Relaxed surfaces of CuKO2 (C2/m)

Miller indices refer to the conventional cell with roughly a = 7.2 Å, b = 2.8 Å, c = 6.8 Å, beta = 122.0°. A slab's termination, or an adsorbate's site, needn't be the most stable one. Unless it was free, the lattice is the bulk crystal's, which may come from another functional.

A (20-1) slab (8 Cu, 8 K and 16 O atoms), relaxed in r2SCAN+U:
32
Lattice="5.5786 0 0 -1.3946 5.6595 0 0 0 30.4454" pbc="T T F"
K -0.017 2.689 8.088
O 1.387 4.361 9.37
O 4.189 4.356 9.388
Cu 0.003 5.522 9.694
Cu 2.784 5.507 9.679
O 2.796 1.027 9.924
O -0.009 1.014 9.992
K 1.404 2.685 11.498
K 4.176 2.671 11.519
O 0.001 4.303 13.107
O 2.789 4.299 13.121
Cu 1.395 5.477 13.363
Cu 4.184 5.477 13.362
O 1.395 0.995 13.606
O 4.184 0.991 13.619
K 0.001 2.619 15.213
K 2.789 2.604 15.232
O 1.394 4.227 16.839
O 4.184 4.231 16.826
Cu 0 5.405 17.082
Cu 2.789 5.405 17.083
O 0 0.923 17.324
O 2.789 0.92 17.339
K 1.385 2.538 18.948
K 4.192 2.551 18.926
O -0.007 4.196 20.521
O 2.798 4.209 20.454
Cu 1.392 5.36 20.751
Cu 4.189 5.375 20.767
O 1.403 0.861 21.075
O 4.179 0.867 21.057
K 2.807 2.534 22.357

A (20-1) slab (4 Cu, 4 K and 8 O atoms), relaxed in r2SCAN+U with the first 8 atoms held:
16
Lattice="2.7893 0 0 -1.3946 5.6595 0 0 0 28.821" pbc="T T F"
O 0 4.481 11.501
Cu 0 0 11.738
O 1.395 1.178 11.974
K 0 2.786 13.598
O 1.395 4.394 15.223
Cu 0 5.572 15.459
O 0 1.091 15.695
K 1.395 2.699 17.32
O 1.395 4.496 7.819
Cu 0 5.591 8.217
O 0 0.992 8.711
K 1.395 2.848 9.836
O 0 4.266 19.054
Cu 1.395 5.477 19.29
O 1.395 1.023 19.6
K 0 2.616 20.868

A (10-1) slab (5 Cu, 5 K and 10 O atoms), relaxed in r2SCAN+U with the first 4 atoms held:
20
Lattice="2.7893 0 0 0 6.7005 0 0 0 29.0487" pbc="T T F"
O 0 0.393 14.066
K 1.395 2.632 14.524
Cu 1.395 5.982 14.524
O 0 4.871 14.982
O 0 3.142 8.066
Cu 1.395 1.982 8.34
K 1.395 5.295 8.325
O 0 0.81 8.638
O 1.395 5.119 10.963
K 0 0.65 11.384
Cu 0 3.998 11.398
O 1.395 2.881 11.842
O 1.395 2.383 17.207
Cu 0 1.266 17.65
K 0 4.613 17.664
O 1.395 0.145 18.085
O 0 4.454 20.411
Cu 1.395 3.282 20.709
K 1.395 6.67 20.724
O 0 2.122 20.983

A (20-3) slab (14 Cu, 14 K and 28 O atoms), relaxed in r2SCAN+U:
56
Lattice="5.5786 0 0 -1.3946 9.2453 0 0 0 31.5063" pbc="T T F"
K -0.094 8.384 7.768
O 1.344 6.424 8.263
O 4.137 6.414 8.262
Cu -0.046 5.481 9
Cu 2.742 5.529 9.019
K 2.8 2.413 9.206
O 1.361 4.553 9.758
O 4.128 4.57 9.783
O 1.381 0.401 10.087
O 4.186 0.412 10.113
K -0.015 2.627 10.835
Cu 1.392 8.789 10.94
Cu 4.174 8.761 10.927
O -0.004 7.933 11.791
O 2.781 7.952 11.812
K 1.401 5.696 12.297
K 4.175 5.711 12.353
O 2.789 3.601 13.035
O -0.001 3.684 13.159
Cu 1.4 2.672 13.789
Cu 4.177 2.671 13.789
O 0 1.662 14.431
O 2.788 1.658 14.43
K 0.001 8.637 14.468
K 2.789 8.64 14.491
O 1.395 6.403 14.972
O 4.183 6.409 14.982
Cu 0.001 5.471 15.748
Cu 2.789 5.478 15.758
O 1.394 4.546 16.535
O 4.185 4.54 16.525
K 0.001 2.309 17.016
K 2.789 2.312 17.038
O 1.396 0.045 17.077
O 4.184 0.041 17.075
Cu 1.389 8.277 17.717
Cu 4.191 8.277 17.717
O 2.79 7.265 18.347
O 0.001 7.348 18.471
K 4.193 5.238 19.153
K 1.388 5.253 19.209
O 0.008 2.997 19.695
O 2.793 3.015 19.715
Cu 1.397 2.16 20.566
Cu 4.194 2.188 20.579
K 2.805 8.321 20.671
O -0.002 1.291 21.394
O 2.803 1.303 21.419
O 1.428 6.396 21.748
O 4.24 6.379 21.724
K -0.01 8.535 22.3
Cu 0.048 5.42 22.487
Cu 2.835 5.468 22.506
O 1.446 4.525 23.244
O 4.231 4.534 23.244
K 2.884 2.565 23.738
